Relaxed structures from a DFT study of Ni(acac)2 adsorbed on α-cristobalite SiO2(101) with 4.9 single silanols per nm²

They can include metastable forms and reference structures, such as a clean host or a free molecule. Learned potentials proposed many of the starting structures, and made any amorphous part.

A slab (C10H30NiO68Si32), relaxed in r2SCAN+rVV10 with the first 40 atoms held:
141
Lattice="12.8567 0 0 -2.0524 12.6918 0 0 0 32" pbc="T T F"
H 7.08 2.814 5
H 3.353 5.987 5
H -0.375 9.16 5
H 8.755 12.333 5
H 1.73 0.184 5.474
H 10.859 3.357 5.474
H 7.132 6.53 5.474
H 3.405 9.703 5.474
O 5.86 1.102 6.332
O 2.133 4.275 6.332
O 11.262 7.448 6.332
O 7.535 10.621 6.332
Si 6.589 2.542 6.355
Si 2.862 5.715 6.355
Si -0.866 8.888 6.355
Si 8.264 12.061 6.355
Si 2.254 0.294 6.843
O 9.267 0.518 6.773
Si 11.383 3.467 6.843
O 5.539 3.691 6.773
Si 7.656 6.64 6.843
O 1.812 6.864 6.773
Si 3.929 9.813 6.843
O 10.941 10.037 6.773
O 0 2.816 6.898
O 9.129 5.989 6.898
O 5.402 9.162 6.898
O 1.675 12.335 6.898
Si 5.232 0.017 7.345
O 2.383 1.84 7.29
Si 1.505 3.19 7.345
O 11.512 5.013 7.29
Si 10.634 6.363 7.345
O 7.785 8.186 7.29
Si 6.907 9.536 7.345
O 4.058 11.358 7.29
O 7.806 2.577 7.414
O 4.078 5.75 7.414
O 0.351 8.923 7.414
O 9.48 12.096 7.414
Si 10.773 11.237 7.848
Si 9.105 1.72 7.851
O 10.408 2.674 7.865
Si 5.377 4.893 7.852
O 6.683 5.844 7.865
Si 1.651 8.068 7.857
O 2.955 9.019 7.863
O -0.775 12.186 7.866
O 5.274 0.623 8.842
O 1.511 3.801 8.844
O 10.674 6.994 8.822
O 6.967 10.185 8.815
O 10.513 10.655 9.33
O 8.904 1.159 9.351
O 5.169 4.338 9.354
O 1.468 7.53 9.372
O 5.53 8.469 10.17
Si 6.29 9.901 10.242
Si 4.617 0.369 10.293
O 0.091 2.132 10.3
Si 0.878 3.549 10.308
O 9.265 5.301 10.266
Si 10.025 6.73 10.267
O 1.726 11.674 10.254
O 3.623 1.597 10.624
O 8.978 7.916 10.582
O 5.253 11.092 10.567
O -0.123 4.764 10.673
Si 11.042 10.818 10.848
Si 9.389 1.33 10.885
Si 5.675 4.523 10.881
Si 1.952 7.727 10.908
O -0.347 10.166 10.961
O 10.856 0.694 11.092
O 7.146 3.888 11.066
O 3.435 7.129 11.121
O 9.499 2.885 11.324
O 5.797 6.083 11.294
Si 4.987 7.479 11.341
O -1.671 12.374 11.263
O 5.762 0.317 11.438
Si 12.397 1.061 11.391
O 2.049 3.522 11.427
Si 8.68 4.279 11.378
O 11.192 6.774 11.379
O 2.033 9.279 11.354
O 7.437 9.903 11.383
Si 1.149 10.632 11.358
Si 8.754 9.033 11.733
O 8.344 0.54 11.828
Si 3.401 2.705 11.788
O 4.647 3.737 11.847
Si -0.347 5.925 11.789
O 10.022 10.03 11.83
Si 5.066 12.178 11.759
O 0.94 6.898 11.855
O 8.896 5.029 12.81
O 5.212 8.246 12.767
O 1.232 11.291 12.839
O 12.511 1.667 12.892
H 0.99 12.22 12.941
H 6.127 8.259 13.082
O 8.426 8.275 13.139
H 4.805 10.447 13.122
H 0.523 1.94 13.208
O 3.168 1.923 13.189
H 8.697 7.349 13.204
O 4.982 11.396 13.175
O -0.57 5.303 13.269
H 11.389 5.003 13.447
H 8.472 4.608 13.591
H 10.006 2.582 13.793
H 3.785 2.118 13.924
H 1.861 5.214 13.958
H 2.791 12.261 14.428
O 7.696 3.519 14.735
C 9.68 2.257 14.784
H 10.045 1.246 14.946
O 5.318 2.217 14.894
C 8.191 2.339 14.888
Ni 5.91 3.955 14.88
O 4.137 4.337 14.888
C 2.131 5.523 14.969
C 6.042 1.184 15.122
C 7.436 1.201 15.143
C 3.616 5.482 15.108
O 6.491 5.669 15.105
H 1.722 6.513 15.153
H 7.287 8.105 15.167
H 7.952 0.264 15.285
C 4.345 6.62 15.444
C 5.736 6.65 15.435
C 3.228 12.614 15.364
H 10.137 2.933 15.511
H 1.673 4.801 15.648
H 3.81 7.533 15.656
H 3.872 11.827 15.746
C 6.461 7.896 15.846
H 5.791 8.752 15.892
H 4.467 0.122 16.062
H 6.892 7.735 16.837

A slab (C10H30NiO68Si32), relaxed in r2SCAN+rVV10 with the first 40 atoms held:
141
Lattice="12.8567 0 0 -2.0524 12.6918 0 0 0 32" pbc="T T F"
H 7.08 2.814 5
H 3.353 5.987 5
H -0.375 9.16 5
H 8.755 12.333 5
H 1.73 0.184 5.474
H 10.859 3.357 5.474
H 7.132 6.53 5.474
H 3.405 9.703 5.474
O 5.86 1.102 6.332
O 2.133 4.275 6.332
O 11.262 7.448 6.332
O 7.535 10.621 6.332
Si 6.589 2.542 6.355
Si 2.862 5.715 6.355
Si -0.866 8.888 6.355
Si 8.264 12.061 6.355
Si 2.254 0.294 6.843
O 9.267 0.518 6.773
Si 11.383 3.467 6.843
O 5.539 3.691 6.773
Si 7.656 6.64 6.843
O 1.812 6.864 6.773
Si 3.929 9.813 6.843
O 10.941 10.037 6.773
O 0 2.816 6.898
O 9.129 5.989 6.898
O 5.402 9.162 6.898
O 1.675 12.335 6.898
Si 5.232 0.017 7.345
O 2.383 1.84 7.29
Si 1.505 3.19 7.345
O 11.512 5.013 7.29
Si 10.634 6.363 7.345
O 7.785 8.186 7.29
Si 6.907 9.536 7.345
O 4.058 11.358 7.29
O 7.806 2.577 7.414
O 4.078 5.75 7.414
O 0.351 8.923 7.414
O 9.48 12.096 7.414
Si 1.644 8.064 7.848
Si 9.105 1.72 7.851
O 10.41 2.671 7.865
Si 5.378 4.895 7.856
O 6.682 5.847 7.863
O 2.953 9.013 7.866
Si 10.78 11.239 7.851
O -0.774 12.193 7.864
O 5.239 0.629 8.843
O 1.548 3.821 8.823
O 10.694 7.013 8.815
O 6.945 10.143 8.843
O 1.382 7.483 9.33
O 8.899 1.163 9.353
O 5.196 4.354 9.369
O 10.579 10.678 9.351
O 9.258 5.295 10.17
Si 10.02 6.726 10.243
Si 4.609 0.374 10.308
O 0.142 2.122 10.261
Si 0.901 3.552 10.267
O 5.456 8.5 10.257
Si 6.293 9.888 10.296
O 1.776 11.645 10.301
O -0.148 4.737 10.585
O 8.983 7.916 10.57
O 5.299 11.113 10.637
O 3.603 1.585 10.674
Si 1.914 7.641 10.847
Si 9.409 1.349 10.879
Si 5.683 4.55 10.903
Si 11.068 10.846 10.884
O 3.382 6.989 10.954
O 10.879 0.713 11.062
O 7.166 3.951 11.116
O -0.321 10.21 11.086
O 9.531 2.91 11.29
Si 8.717 4.303 11.338
O 5.764 6.103 11.349
O 2.059 9.196 11.268
O -1.678 12.4 11.325
O 5.782 0.355 11.423
Si 12.414 1.104 11.376
O 2.065 3.593 11.382
O 11.169 6.726 11.382
Si 4.878 7.453 11.356
O 7.442 9.836 11.438
Si 1.219 10.576 11.39
Si -0.372 5.854 11.734
O 8.381 0.565 11.846
Si 3.385 2.747 11.79
O 0.896 6.85 11.83
Si 8.797 9.004 11.761
O 10.025 10.055 11.828
Si 5.079 12.23 11.793
O 4.671 3.721 11.851
O -0.226 1.857 12.805
O 8.937 5.066 12.767
O 4.957 8.106 12.84
H 4.693 9.028 12.948
O 1.328 11.185 12.891
O -0.703 5.098 13.141
H 9.849 5.067 13.093
H 8.538 7.275 13.128
H -0.433 4.172 13.206
O 8.711 8.224 13.179
H 2.192 11.473 13.205
O 4.843 11.467 13.203
O 3.18 2.129 13.274
H 2.289 1.814 13.46
H 12.216 1.436 13.591
H -1.173 12.092 13.798
H 5.692 2.351 13.914
H 5.467 11.672 13.93
H 6.528 9.13 14.362
O 11.445 0.358 14.741
C -1.508 11.745 14.778
Ni 9.67 0.835 14.885
O 7.908 1.265 14.878
H -1.167 10.722 14.911
O 6.986 11.802 14.885
C 9.862 11.859 14.883
C 5.937 2.513 14.965
C 7.417 2.417 15.133
O 10.294 2.53 15.136
C 9.081 10.736 15.128
C 7.687 10.75 15.104
H 11.08 5.001 15.193
H 5.547 3.482 15.266
C 6.901 9.5 15.319
H 9.575 9.785 15.26
H 5.442 1.719 15.527
C 8.174 3.521 15.518
C 9.566 3.519 15.502
H -1.038 12.388 15.526
H 7.662 4.44 15.762
H 7.513 8.715 15.757
C 10.326 4.736 15.934
H 6.042 9.715 15.957
H 9.664 5.582 16.107
H 10.857 4.505 16.861

A slab (C10H30NiO68Si32), relaxed in r2SCAN+rVV10 with the first 40 atoms held:
141
Lattice="12.8567 0 0 -2.0524 12.6918 0 0 0 32" pbc="T T F"
H 7.08 2.814 5
H 3.353 5.987 5
H -0.375 9.16 5
H 8.755 12.333 5
H 1.73 0.184 5.474
H 10.859 3.357 5.474
H 7.132 6.53 5.474
H 3.405 9.703 5.474
O 5.86 1.102 6.332
O 2.133 4.275 6.332
O 11.262 7.448 6.332
O 7.535 10.621 6.332
Si 6.589 2.542 6.355
Si 2.862 5.715 6.355
Si -0.866 8.888 6.355
Si 8.264 12.061 6.355
Si 2.254 0.294 6.843
O 9.267 0.518 6.773
Si 11.383 3.467 6.843
O 5.539 3.691 6.773
Si 7.656 6.64 6.843
O 1.812 6.864 6.773
Si 3.929 9.813 6.843
O 10.941 10.037 6.773
O 0 2.816 6.898
O 9.129 5.989 6.898
O 5.402 9.162 6.898
O 1.675 12.335 6.898
Si 5.232 0.017 7.345
O 2.383 1.84 7.29
Si 1.505 3.19 7.345
O 11.512 5.013 7.29
Si 10.634 6.363 7.345
O 7.785 8.186 7.29
Si 6.907 9.536 7.345
O 4.058 11.358 7.29
O 7.806 2.577 7.414
O 4.078 5.75 7.414
O 0.351 8.923 7.414
O 9.48 12.096 7.414
Si 9.106 1.716 7.846
Si 10.775 11.236 7.846
O 10.405 2.676 7.865
Si 5.38 4.894 7.852
O 6.681 5.849 7.865
Si 1.65 8.066 7.856
O 2.955 9.02 7.864
O -0.775 12.189 7.865
O 5.271 0.64 8.836
O 1.519 3.818 8.836
O 10.626 7.037 8.807
O 6.941 10.186 8.815
O 8.919 1.102 9.326
O 10.547 10.636 9.325
O 5.206 4.329 9.357
O 1.473 7.509 9.366
Si 4.655 0.392 10.304
O 0.113 2.166 10.303
Si 0.899 3.581 10.308
O 9.271 5.366 10.285
Si 10.02 6.804 10.28
O 5.563 8.515 10.29
Si 6.32 9.947 10.275
O 1.812 11.673 10.301
O 5.278 11.132 10.611
O 3.624 1.587 10.655
O -0.105 4.791 10.676
O 8.987 7.98 10.667
Si 9.446 1.317 10.84
Si -1.738 10.825 10.825
Si 5.719 4.524 10.882
Si 1.989 7.693 10.891
O -0.272 10.168 10.942
O 10.911 0.677 11.055
O 7.193 3.893 11.093
O 3.468 7.074 11.085
O 9.578 2.89 11.172
O -1.58 12.393 11.183
Si 8.748 4.261 11.338
O 5.834 6.08 11.299
O 11.247 6.855 11.32
O 2.098 9.247 11.329
O 5.82 0.407 11.427
Si 12.45 1.048 11.358
O 2.091 3.576 11.404
Si 5.008 7.466 11.387
O 7.503 10.015 11.368
Si 1.224 10.606 11.37
O 8.401 0.586 11.831
Si 3.42 2.73 11.78
O 4.682 3.742 11.845
Si -0.34 5.966 11.772
Si 8.8 9.142 11.79
O 10.113 10.08 11.846
Si 5.101 12.245 11.777
O 0.979 6.896 11.872
O 9.063 4.885 12.81
O 5.248 8.19 12.829
O -0.255 1.595 12.882
O 1.303 11.194 12.879
H 1.268 12.145 13.029
H 0.642 1.591 13.233
O 3.202 1.958 13.197
O -0.678 5.36 13.24
H 4.981 10.568 13.235
O 4.954 11.532 13.224
H 11.243 5.13 13.33
O 8.546 8.527 13.268
H 7.625 8.294 13.441
H 8.599 4.493 13.569
H 4.925 7.705 13.62
H 2.739 8.827 13.792
H 3.36 2.512 13.983
H 0.477 3.517 14.333
H 6.263 1.1 14.472
H 8.008 1.459 14.511
O 4.046 6.738 14.782
H 8.951 6.843 14.845
C 2.446 8.46 14.778
O 5.507 3.391 14.894
O 3.203 4.166 14.93
Ni 4.797 5.067 14.909
C 2.791 7.012 14.908
H 1.381 8.637 14.905
C 7.05 1.63 15.004
C 6.725 3.088 15.088
C 2.05 4.691 15.128
O 6.379 5.956 15.124
C 1.808 6.063 15.149
C 0.931 3.718 15.305
H 0.787 6.395 15.258
C 7.724 4.025 15.392
C 7.492 5.405 15.421
H 3.008 9.041 15.513
H 1.305 2.788 15.732
H 8.708 3.657 15.654
C 8.606 6.347 15.756
H 0.147 4.135 15.936
H 7.121 1.214 16.012
H 9.445 5.827 16.216
H 8.238 7.124 16.426

A slab (C10H30NiO68Si32), relaxed in r2SCAN+rVV10 with the first 40 atoms held:
141
Lattice="12.8567 0 0 -2.0524 12.6918 0 0 0 32" pbc="T T F"
H 7.08 2.814 5
H 3.353 5.987 5
H -0.375 9.16 5
H 8.755 12.333 5
H 1.73 0.184 5.474
H 10.859 3.357 5.474
H 7.132 6.53 5.474
H 3.405 9.703 5.474
O 5.86 1.102 6.332
O 2.133 4.275 6.332
O 11.262 7.448 6.332
O 7.535 10.621 6.332
Si 6.589 2.542 6.355
Si 2.862 5.715 6.355
Si -0.866 8.888 6.355
Si 8.264 12.061 6.355
Si 2.254 0.294 6.843
O 9.267 0.518 6.773
Si 11.383 3.467 6.843
O 5.539 3.691 6.773
Si 7.656 6.64 6.843
O 1.812 6.864 6.773
Si 3.929 9.813 6.843
O 10.941 10.037 6.773
O 0 2.816 6.898
O 9.129 5.989 6.898
O 5.402 9.162 6.898
O 1.675 12.335 6.898
Si 5.232 0.017 7.345
O 2.383 1.84 7.29
Si 1.505 3.19 7.345
O 11.512 5.013 7.29
Si 10.634 6.363 7.345
O 7.785 8.186 7.29
Si 6.907 9.536 7.345
O 4.058 11.358 7.29
O 7.806 2.577 7.414
O 4.078 5.75 7.414
O 0.351 8.923 7.414
O 9.48 12.096 7.414
Si 1.646 8.066 7.848
Si 10.781 11.236 7.848
Si 9.106 1.719 7.855
O 10.407 2.675 7.864
Si 5.376 4.893 7.856
O 6.682 5.845 7.865
O 2.955 9.015 7.865
O -0.776 12.195 7.863
O 5.285 0.653 8.823
O 1.506 3.845 8.82
O 10.655 6.991 8.825
O 6.938 10.154 8.839
O 1.402 7.509 9.342
O 10.608 10.629 9.333
O 8.925 1.156 9.361
O 5.173 4.344 9.365
O 0.059 2.2 10.247
O 1.778 11.653 10.207
Si 4.616 0.378 10.257
Si 0.853 3.611 10.276
O 9.229 5.354 10.321
Si 10.015 6.77 10.281
O 5.529 8.484 10.294
Si 6.308 9.903 10.3
O 3.589 1.581 10.581
O 8.996 7.981 10.594
O 5.267 11.095 10.639
O -0.14 4.822 10.655
Si 9.407 1.357 10.897
Si 5.655 4.509 10.903
Si 1.952 7.685 10.852
Si -1.758 10.872 10.856
O 3.416 7.029 10.959
O 10.877 0.737 11.134
O 7.133 3.895 11.101
O -0.288 10.252 11.116
O -1.63 12.448 11.165
O 9.5 2.915 11.305
O 2.106 9.247 11.263
Si 1.26 10.621 11.35
O 5.761 0.368 11.398
Si 12.428 1.116 11.354
O 2.047 3.592 11.368
Si 8.669 4.296 11.411
O 5.753 6.058 11.366
O 11.193 6.825 11.381
Si 4.92 7.443 11.38
O 7.465 9.924 11.432
Si 3.345 2.703 11.723
O 8.359 0.56 11.84
O 4.625 3.684 11.847
Si -0.354 5.965 11.792
Si 8.813 9.082 11.772
O 10.045 10.131 11.829
Si 5.054 12.233 11.772
O 0.943 6.926 11.856
O -0.193 1.71 12.843
O 1.482 11.332 12.809
O 8.885 5.008 12.86
O 5.014 8.062 12.875
H 4.92 9.012 13.007
H 0.722 1.911 13.084
O 2.975 1.941 13.119
H 3.218 1.007 13.163
H 8.692 7.385 13.213
O 8.676 8.349 13.209
H 2.385 11.286 13.152
O 4.815 11.466 13.186
O -0.599 5.33 13.262
H 11.333 5.13 13.451
H 8.503 4.537 13.633
H 6.386 5.883 13.82
H 7.301 10.56 14.018
H 5.214 11.901 13.971
H 12.128 3.417 14.752
O 7.429 3.652 14.762
C 6.097 5.582 14.829
Ni 7.949 1.899 14.922
O 8.443 0.138 14.956
O 9.64 2.583 14.985
C 6.243 4.104 14.983
H 5.079 5.916 15.007
H 8.768 10.581 15.011
C 7.732 10.908 14.959
C 7.599 12.392 15.048
O 6.262 1.226 15.121
C 10.759 0.511 15.237
C 10.696 1.908 15.232
H 3.954 0.205 15.28
H 11.723 0.042 15.363
C 5.229 1.918 15.406
C 5.165 3.311 15.352
H 6.775 6.09 15.519
C 11.906 2.723 15.561
H 4.218 3.791 15.551
H -0.083 2.093 15.74
H 3.125 1.691 15.815
H 7.161 10.435 15.761
C 4.047 1.119 15.866
H 11.694 3.312 16.457
H 4.223 0.816 16.902

A slab (C10H30NiO68Si32), relaxed in r2SCAN+rVV10 with the first 40 atoms held:
141
Lattice="12.8567 0 0 -2.0524 12.6918 0 0 0 32" pbc="T T F"
H 7.08 2.814 5
H 3.353 5.987 5
H -0.375 9.16 5
H 8.755 12.333 5
H 1.73 0.184 5.474
H 10.859 3.357 5.474
H 7.132 6.53 5.474
H 3.405 9.703 5.474
O 5.86 1.102 6.332
O 2.133 4.275 6.332
O 11.262 7.448 6.332
O 7.535 10.621 6.332
Si 6.589 2.542 6.355
Si 2.862 5.715 6.355
Si -0.866 8.888 6.355
Si 8.264 12.061 6.355
Si 2.254 0.294 6.843
O 9.267 0.518 6.773
Si 11.383 3.467 6.843
O 5.539 3.691 6.773
Si 7.656 6.64 6.843
O 1.812 6.864 6.773
Si 3.929 9.813 6.843
O 10.941 10.037 6.773
O 0 2.816 6.898
O 9.129 5.989 6.898
O 5.402 9.162 6.898
O 1.675 12.335 6.898
Si 5.232 0.017 7.345
O 2.383 1.84 7.29
Si 1.505 3.19 7.345
O 11.512 5.013 7.29
Si 10.634 6.363 7.345
O 7.785 8.186 7.29
Si 6.907 9.536 7.345
O 4.058 11.358 7.29
O 7.806 2.577 7.414
O 4.078 5.75 7.414
O 0.351 8.923 7.414
O 9.48 12.096 7.414
Si 1.645 8.066 7.844
Si 10.783 11.239 7.849
Si 9.102 1.715 7.851
O 10.406 2.671 7.866
Si 5.379 4.893 7.854
O 6.681 5.848 7.865
O 2.955 9.013 7.867
O -0.774 12.197 7.861
O 5.276 0.659 8.822
O 1.521 3.816 8.835
O 10.622 7.006 8.826
O 6.971 10.162 8.831
O 8.884 1.111 9.333
O 1.393 7.496 9.332
O 10.625 10.651 9.342
O 5.199 4.336 9.363
O 5.566 8.454 10.224
O 1.827 11.631 10.224
Si 4.63 0.374 10.265
O 0.079 2.163 10.275
Si 0.88 3.569 10.295
O 9.27 5.314 10.289
Si 10.022 6.754 10.304
Si 6.329 9.883 10.279
O 3.589 1.553 10.619
O 5.276 11.068 10.602
O -0.115 4.78 10.667
O 8.999 7.935 10.71
Si 1.963 7.662 10.832
Si 9.402 1.29 10.856
Si 5.681 4.507 10.9
O 3.431 7.001 10.911
Si -1.733 10.871 10.867
O 10.873 0.656 11.033
O 7.157 3.896 11.131
O -0.259 10.254 11.112
O 9.514 2.852 11.235
O -1.616 12.439 11.233
Si 4.933 7.436 11.307
O 2.119 9.215 11.258
O 5.798 0.391 11.385
Si 12.394 1.085 11.361
O 2.058 3.542 11.405
Si 8.718 4.248 11.374
O 5.775 6.058 11.353
O 11.235 6.791 11.366
O 7.458 9.903 11.434
Si 1.291 10.599 11.359
Si 5.054 12.197 11.739
O 8.376 0.501 11.835
Si 3.378 2.682 11.763
O 4.648 3.684 11.835
Si -0.324 5.931 11.793
Si 8.816 9.1 11.832
O 10.079 10.106 11.818
O 0.978 6.892 11.851
O 4.996 8.247 12.719
O 9.046 4.902 12.822
O 1.52 11.282 12.828
O 12.45 1.7 12.86
H 2.438 11.271 13.14
H 3.242 1.002 13.221
H 0.436 2.024 13.192
O 3.131 1.96 13.199
H 4.953 10.523 13.204
O 4.713 11.459 13.154
O -0.532 5.319 13.277
O 8.745 8.514 13.33
H 11.439 4.974 13.439
H 4.617 7.796 13.493
H 8.464 4.771 13.586
H 7.925 8.329 13.797
H 5.866 2.969 13.919
H 1.527 7.651 14.12
H 10.02 6.868 14.919
C 5.912 3.128 15
C 1.66 8.115 15.1
H 1.086 9.037 15.149
O 5.455 5.422 15.187
O 3.86 7.309 15.195
C 6.36 4.532 15.265
H 6.6 2.401 15.428
H 4.903 2.978 15.38
C 3.113 8.345 15.36
C 7.713 4.798 15.527
Ni 5.669 7.21 15.493
H 8.396 3.965 15.623
H 6.193 11.55 15.642
C 8.209 6.097 15.681
O 7.484 7.146 15.671
C 3.588 9.598 15.733
C 9.677 6.348 15.818
H 1.273 7.402 15.832
O 5.875 8.991 15.849
H 2.882 10.408 15.84
H 10.241 5.426 15.943
C 4.946 9.857 15.949
C 5.408 11.23 16.328
H 4.594 11.95 16.308
H 9.858 7.014 16.662
H 5.842 11.194 17.329

A slab (H16O64Si32), relaxed in r2SCAN+rVV10 with the first 40 atoms held:
112
Lattice="12.8567 0 0 -2.0524 12.6918 0 0 0 25" pbc="T T F"
H 7.08 2.814 5
H 3.353 5.987 5
H -0.375 9.16 5
H 8.755 12.333 5
H 1.73 0.184 5.474
H 10.859 3.357 5.474
H 7.132 6.53 5.474
H 3.405 9.703 5.474
O 5.86 1.102 6.332
O 2.133 4.275 6.332
O 11.262 7.448 6.332
O 7.535 10.621 6.332
Si 6.589 2.542 6.355
Si 2.862 5.715 6.355
Si -0.866 8.888 6.355
Si 8.264 12.061 6.355
Si 2.254 0.294 6.843
O 9.267 0.518 6.773
Si 11.383 3.467 6.843
O 5.539 3.691 6.773
Si 7.656 6.64 6.843
O 1.812 6.864 6.773
Si 3.929 9.813 6.843
O 10.941 10.037 6.773
O 0 2.816 6.898
O 9.129 5.989 6.898
O 5.402 9.162 6.898
O 1.675 12.335 6.898
Si 5.232 0.017 7.345
O 2.383 1.84 7.29
Si 1.505 3.19 7.345
O 11.512 5.013 7.29
Si 10.634 6.363 7.345
O 7.785 8.186 7.29
Si 6.907 9.536 7.345
O 4.058 11.358 7.29
O 7.806 2.577 7.414
O 4.078 5.75 7.414
O 0.351 8.923 7.414
O 9.48 12.096 7.414
Si 9.103 1.716 7.847
Si 5.378 4.892 7.846
Si 1.65 8.066 7.849
O 10.405 2.674 7.865
O 6.68 5.847 7.867
O 2.955 9.019 7.865
Si 10.779 11.238 7.85
O -0.774 12.193 7.863
O 5.28 0.67 8.816
O 1.538 3.82 8.834
O 10.64 6.992 8.832
O 6.915 10.181 8.824
O 8.899 1.109 9.327
O 5.186 4.299 9.338
O 1.46 7.496 9.348
O 10.591 10.661 9.345
O 1.855 11.658 10.25
Si 4.667 0.393 10.274
O 0.139 2.155 10.288
Si 0.916 3.571 10.301
Si 10.059 6.782 10.323
O 5.611 8.503 10.341
Si 6.344 9.949 10.314
O 9.273 5.364 10.364
O 3.612 1.568 10.628
O -0.078 4.779 10.679
O 9.053 7.983 10.694
O 5.295 11.117 10.691
Si 9.462 1.297 10.832
Si 5.741 4.479 10.845
Si 2.019 7.672 10.855
Si -1.699 10.856 10.85
O 10.926 0.64 10.976
O 7.206 3.827 11.017
O 3.493 7.024 10.994
O -0.225 10.214 10.988
O 9.606 2.865 11.191
O -1.558 12.421 11.235
Si 12.437 1.062 11.35
O 5.866 6.033 11.255
O 2.157 9.227 11.275
Si 1.302 10.593 11.342
O 5.838 0.442 11.379
O 2.103 3.547 11.408
Si 8.741 4.216 11.358
O 11.279 6.8 11.376
Si 5.019 7.406 11.358
O 7.558 10.013 11.369
O 8.441 0.566 11.846
Si 3.441 2.712 11.752
O 4.714 3.707 11.838
Si -0.279 5.939 11.801
Si 8.854 9.149 11.812
Si 5.102 12.283 11.807
O 1.028 6.888 11.856
O 10.161 10.096 11.86
O 5.192 8.044 12.849
O 1.53 11.189 12.841
O 12.448 1.662 12.855
O 8.938 4.8 12.869
H 1.203 12.075 13.033
O 3.234 1.949 13.183
H 0.409 2.028 13.203
O -0.474 5.313 13.281
O 8.63 8.546 13.294
O 4.902 11.699 13.3
H 11.481 5.062 13.503
H 7.721 8.325 13.517
H 4.058 11.268 13.468
H 8.684 4.226 13.595
H 4.701 7.65 13.572
H 3.7 2.293 13.946

The free adsorbate (C10H14NiO4), relaxed in r2SCAN+rVV10:
29
C10H14NiO4
Ni 0 0 0.004
C -3.886 -1.34 -0.141
C -2.751 -0.359 -0.109
O -1.595 -0.889 -0.059
C -3 1.013 -0.132
C -1.971 1.954 -0.093
C -2.279 3.422 -0.121
O -0.73 1.675 -0.032
H -4.852 -0.846 -0.21
H -3.856 -1.954 0.761
H -3.758 -2.014 -0.989
H -4.022 1.358 -0.18
H -1.879 3.891 0.779
H -3.347 3.615 -0.186
H -1.773 3.881 -0.972
C 3.884 1.34 0.203
C 2.75 0.359 0.136
O 1.594 0.889 0.085
C 3 -1.013 0.131
C 1.972 -1.954 0.07
C 2.281 -3.422 0.055
O 0.73 -1.674 0.021
H 4.85 0.844 0.261
H 3.857 1.982 -0.678
H 3.751 1.985 1.073
H 4.022 -1.359 0.173
H 1.769 -3.908 0.887
H 1.888 -3.863 -0.863
H 3.349 -3.616 0.122
